Relaxed surfaces of Co13Mn8Sb8 (R3m)

Miller indices refer to the conventional cell with roughly a = 8.3 Å, c = 20.4 Å. A slab's termination, or an adsorbate's site, needn't be the most stable one. Unless it was free, the lattice is the bulk crystal's, which may come from another functional.

A (0001) slab (26 Co, 16 Mn and 16 Sb atoms, net moment 81.9 μB), relaxed in r2SCAN with the first 21 atoms held:
58
Lattice="8.3489 0 0 -4.1744 7.2303 0 0 0 27.0572" pbc="T T F"
Sb 0 4.82 11.375
Sb 2.087 1.205 11.474
Sb 6.262 1.205 11.474
Sb 4.174 4.821 11.474
Co 0 0 12.161
Co -2.065 3.628 12.18
Co 2.065 3.628 12.18
Co 0 7.205 12.18
Mn 0 2.378 13.128
Mn 4.174 2.41 13.098
Mn -2.115 6.041 13.128
Mn 2.115 6.041 13.128
Co 0 4.82 13.929
Sb 0 0 14.709
Sb 4.174 0.072 14.72
Sb 2.149 3.579 14.72
Sb 6.2 3.579 14.72
Co 0 2.448 15.667
Co 4.174 2.41 15.673
Co -2.054 6.006 15.667
Co 2.054 6.006 15.667
Co 0 0 7.354
Sb 0 2.476 7.934
Sb -2.03 5.993 7.934
Sb 2.03 5.993 7.934
Sb 4.174 2.41 7.97
Co 2.053 1.185 8.858
Co 6.296 1.185 8.858
Co 0 4.82 8.86
Co 4.174 4.86 8.858
Mn 4.174 0.012 9.586
Mn 2.098 3.609 9.586
Mn 6.251 3.609 9.586
Mn 0 0 9.703
Co 0 2.416 10.521
Co 4.174 2.41 10.539
Co -2.082 6.022 10.521
Co 2.082 6.022 10.521
Mn 2.071 1.196 16.384
Mn 6.278 1.196 16.384
Mn 4.174 4.839 16.384
Mn 0 4.82 16.46
Co 0 0 17.278
Co -2.086 3.616 17.29
Co 2.086 3.616 17.29
Co 0 7.229 17.29
Sb 0 2.41 18.339
Sb 4.174 2.41 18.269
Sb -2.087 6.025 18.339
Sb 2.087 6.025 18.339
Co 2.091 1.207 18.865
Co 6.257 1.207 18.865
Co 0 4.82 18.853
Co 4.174 4.815 18.865
Mn 0 0 19.811
Mn 4.174 0.102 19.83
Mn 2.176 3.564 19.83
Mn 6.173 3.564 19.83

A (0001) slab (26 Co, 16 Mn and 16 Sb atoms, net moment 83.5 μB), relaxed in r2SCAN with the first 21 atoms held:
58
Lattice="8.3489 0 0 -4.1744 7.2303 0 0 0 27.0786" pbc="T T F"
Co 2.109 1.218 11.401
Co 6.24 1.218 11.401
Co 0 4.82 11.381
Co 4.174 4.795 11.401
Mn 0 0 12.318
Mn -2.059 3.631 12.348
Mn 2.059 3.631 12.348
Mn 0 7.198 12.348
Co 4.174 2.41 13.149
Sb 2.025 1.169 13.94
Sb 6.324 1.169 13.94
Sb 0 4.82 13.929
Sb 4.174 4.892 13.94
Co 0 0 14.893
Co 4.174 0.038 14.887
Co 2.12 3.596 14.887
Co 6.229 3.596 14.887
Mn 0 2.429 15.621
Mn -2.071 6.016 15.621
Mn 2.071 6.016 15.621
Mn 4.174 2.41 15.68
Sb 0 0 7.189
Sb -2.075 3.622 7.178
Sb 2.075 3.622 7.178
Sb 0 7.216 7.178
Co 4.174 2.41 8.046
Co 0 2.412 8.128
Co -2.085 6.024 8.128
Co 2.085 6.024 8.128
Mn 2.086 1.204 8.804
Mn 6.263 1.204 8.804
Mn 0 4.82 8.804
Mn 4.174 4.822 8.804
Co 0 0 9.758
Co -2.079 3.62 9.752
Co 2.079 3.62 9.752
Co 0 7.221 9.752
Sb 4.174 2.41 10.575
Sb 0 2.41 10.705
Sb -2.087 6.025 10.705
Sb 2.087 6.025 10.705
Co 2.102 1.213 16.525
Co 6.247 1.213 16.525
Co 0 4.82 16.538
Co 4.174 4.804 16.525
Sb 0 0 17.338
Sb -2.072 3.624 17.565
Sb 2.072 3.624 17.565
Sb 0 7.213 17.565
Co 4.174 2.41 18.032
Co 0 2.356 18.243
Co -2.134 6.052 18.243
Co 2.134 6.052 18.243
Mn 2.085 1.204 19.079
Mn 6.264 1.204 19.079
Mn 0 4.82 19.074
Mn 4.174 4.823 19.079
Co 0 0 19.839

A (10-14) slab (39 Co, 24 Mn and 24 Sb atoms, net moment 128 μB), relaxed in r2SCAN with the first 29 atoms held:
87
Lattice="8.3489 0 0 0 11.7912 0 0 0 24.8184" pbc="T T F"
Mn 0 1.362 11.309
Mn 4.174 1.411 11.347
Co 2.065 5.801 11.325
Co 6.284 5.801 11.325
Sb 0 10.224 11.303
Co 2.091 2.889 11.356
Co 6.258 2.889 11.356
Sb 0 4.363 11.353
Sb 4.174 4.42 11.434
Mn 4.174 7.325 11.374
Mn 0 7.369 11.38
Sb 4.174 10.171 11.353
Co 2.12 11.776 11.382
Co 6.229 11.776 11.382
Co 4.174 2.845 13.383
Co 0 2.877 13.384
Co 0 5.833 13.441
Sb 2.149 7.303 13.373
Sb 6.2 7.303 13.373
Mn 2.071 10.22 13.375
Mn 6.278 10.22 13.375
Co 0 11.727 13.439
Co 4.174 11.729 13.434
Sb 2.088 1.464 13.515
Sb 6.261 1.464 13.515
Mn 2.115 4.374 13.489
Mn 6.234 4.374 13.489
Co 0 8.774 13.496
Co 4.174 8.808 13.479
Sb 4.174 10.194 6.893
Sb 0 10.241 7.048
Sb 4.174 4.34 7.144
Sb 0 4.368 7.11
Mn 4.174 1.304 7.243
Co 2.094 5.899 7.233
Co 6.255 5.899 7.233
Mn 0 7.345 7.182
Mn 4.174 7.356 7.201
Mn 0 1.261 7.329
Co 2.086 8.813 7.297
Co 6.263 8.813 7.297
Co 2.137 11.568 7.319
Co 6.212 11.568 7.319
Sb 2.044 1.408 9.21
Sb 6.305 1.408 9.21
Mn 2.095 4.339 9.205
Mn 6.254 4.339 9.205
Co 0 8.771 9.21
Co 4.174 8.828 9.204
Co 0 2.938 9.26
Co 4.174 2.885 9.312
Co 0 5.838 9.26
Co 4.174 5.83 9.276
Co 4.174 11.672 9.274
Sb 2.093 7.389 9.378
Sb 6.256 7.389 9.378
Mn 2.055 10.271 9.366
Mn 6.294 10.271 9.366
Sb 4.174 4.352 15.417
Sb 0 4.253 15.489
Co 2.051 5.879 15.526
Co 6.298 5.879 15.526
Mn 0 7.286 15.511
Mn 4.174 7.262 15.506
Co 2.081 8.734 15.539
Co 6.268 8.734 15.539
Sb 4.174 10.229 15.527
Co 2.115 11.695 15.502
Co 6.234 11.695 15.502
Mn 0 1.428 15.563
Mn 4.174 1.485 15.555
Sb 0 10.295 15.636
Mn 2.08 4.276 17.429
Mn 6.269 4.276 17.429
Co 0 5.777 17.55
Co 0 8.616 17.487
Sb 2.051 1.397 17.622
Sb 6.298 1.397 17.622
Co 0 2.916 17.629
Co 4.174 5.753 17.553
Co 4.174 8.753 17.583
Mn 2.083 10.216 17.608
Mn 6.266 10.216 17.608
Co 4.174 11.74 17.567
Co 4.174 2.89 17.651
Sb 2.104 7.253 17.803
Sb 6.245 7.253 17.803

A (11-20) slab (39 Co, 24 Mn and 24 Sb atoms, net moment 128.6 μB), relaxed in r2SCAN with the first 29 atoms held:
87
Lattice="8.3264 0 0 -0.0451 11.7911 0 0 0 24.7781" pbc="T T F"
Co 6.269 0.041 11.343
Mn 0.033 4.438 11.349
Sb 8.232 7.367 11.314
Sb 0.071 1.528 11.376
Sb 4.092 1.471 11.438
Co 6.232 2.944 11.373
Mn 4.082 4.388 11.36
Co 2.083 5.936 11.409
Co 6.19 5.857 11.399
Sb 4.211 7.424 11.377
Co 2.046 8.84 11.38
Mn 4.174 10.333 11.404
Mn 8.223 10.283 11.393
Co 2.004 11.753 11.354
Co 0 0 13.464
Mn 6.191 1.417 13.464
Mn 2.093 1.486 13.464
Co 8.261 2.94 13.464
Co 4.192 2.976 13.464
Sb 2.061 4.331 13.464
Sb 6.223 4.418 13.464
Co -0.02 5.897 13.464
Co 4.136 5.897 13.464
Mn 2.043 7.362 13.464
Mn 6.239 7.425 13.464
Co 0.024 8.837 13.464
Co 4.074 8.804 13.464
Sb 6.151 10.279 13.464
Sb 2.119 10.371 13.464
Sb 4.226 7.42 7.011
Sb 0.029 1.497 7.065
Sb 4.132 1.531 7.062
Sb 8.233 7.388 7.137
Co 6.234 2.973 7.246
Mn 4.169 4.438 7.241
Co 6.186 5.841 7.203
Mn 4.149 10.286 7.248
Mn 8.255 10.294 7.214
Co 2.055 11.754 7.173
Co 6.236 0.096 7.345
Mn 0 4.529 7.326
Co 2.091 6.075 7.281
Co 2.051 8.774 7.303
Mn 2.095 1.517 9.245
Co 0 0.029 9.265
Co 4.166 0.032 9.284
Mn 6.233 1.479 9.304
Co 4.213 2.939 9.294
Co 8.269 2.887 9.257
Sb 2.028 4.367 9.303
Sb 6.299 4.48 9.314
Co 4.145 5.931 9.275
Mn 1.99 7.313 9.331
Mn 6.243 7.375 9.262
Co 4.074 8.794 9.266
Co 0.006 8.862 9.283
Sb 6.197 10.213 9.279
Sb 2.045 10.322 9.285
Sb 4.102 1.442 15.462
Sb 0.073 1.533 15.548
Co 2.082 5.943 15.505
Sb 4.197 7.428 15.542
Mn 4.166 10.323 15.532
Mn 8.231 10.282 15.517
Co 6.276 0.041 15.554
Co 6.234 2.968 15.576
Mn 0.022 4.427 15.604
Mn 4.085 4.374 15.574
Co 6.188 5.837 15.558
Sb 8.242 7.374 15.631
Co 2.049 8.883 15.577
Co 2.007 11.711 15.6
Mn 2.076 1.506 17.55
Co 0.005 8.997 17.538
Co 4.156 0.017 17.578
Mn 6.258 1.452 17.617
Co 4.19 2.929 17.625
Sb 2.041 4.414 17.629
Co 4.133 5.897 17.6
Mn 2.041 7.395 17.63
Mn 6.204 7.431 17.559
Co 4.088 8.838 17.639
Co -0.037 11.767 17.555
Co 8.275 2.916 17.656
Sb 6.182 10.307 17.687
Sb 6.266 4.462 17.772
Sb 2.065 10.339 17.905

A (10-11) slab (26 Co, 16 Mn and 16 Sb atoms, net moment 81.3 μB), relaxed in r2SCAN with the first 22 atoms held:
58
Lattice="8.3264 0 0 -4.1406 7.2238 0 0 0 27.0886" pbc="T T F"
Co -0.024 2.388 11.428
Co 4.253 2.36 11.408
Co -2.004 5.986 11.391
Co 2.102 6.057 11.428
Sb 4.115 0.028 12.314
Sb 2.175 3.564 12.261
Sb 6.208 3.64 12.314
Sb -4.047 7.169 12.332
Co 6.28 1.186 13.13
Co 0.045 4.798 13.135
Mn 0.103 2.371 13.954
Mn 4.152 2.419 13.973
Mn -2.047 6.011 13.993
Mn 2.18 5.955 13.954
Co -2.004 3.548 14.834
Co 0.111 7.198 14.834
Co 8.32 0.004 14.855
Co 2.102 3.606 14.889
Sb 2.125 1.109 15.638
Sb 4.28 4.829 15.638
Sb 6.289 1.181 15.688
Sb -0.026 4.839 15.722
Mn 4.308 0.068 7.222
Mn 8.236 0.052 7.235
Mn 6.269 3.453 7.222
Mn 2.132 3.589 7.245
Co 2.113 1.157 8.134
Co 0.014 4.816 8.126
Co 4.233 4.816 8.134
Co 6.274 1.189 8.238
Sb 0.09 2.427 8.79
Sb 4.136 2.428 8.798
Sb 2.125 5.939 8.79
Sb -2.037 6.005 8.75
Co -2.05 3.6 9.756
Co -4.113 7.208 9.77
Co 0.043 7.212 9.756
Mn 2.093 1.226 10.625
Mn 6.283 1.184 10.621
Mn 0.089 4.773 10.576
Mn 4.163 4.799 10.625
Co 0.043 2.389 16.563
Co 4.214 2.383 16.551
Co 2.135 5.998 16.563
Mn 2.142 3.583 17.334
Mn -4.03 7.16 17.333
Mn -2.066 3.608 17.454
Mn 0.029 7.222 17.454
Co 6.32 1.163 18.221
Co 0.114 4.759 18.226
Co 2.085 1.258 18.277
Co 4.131 4.789 18.277
Sb -1.956 5.958 18.998
Sb 4.312 2.326 19.177
Sb -0.026 2.426 19.199
Sb 2.068 6.04 19.199
Co 2.219 3.539 19.68
Co -4.011 7.149 19.701
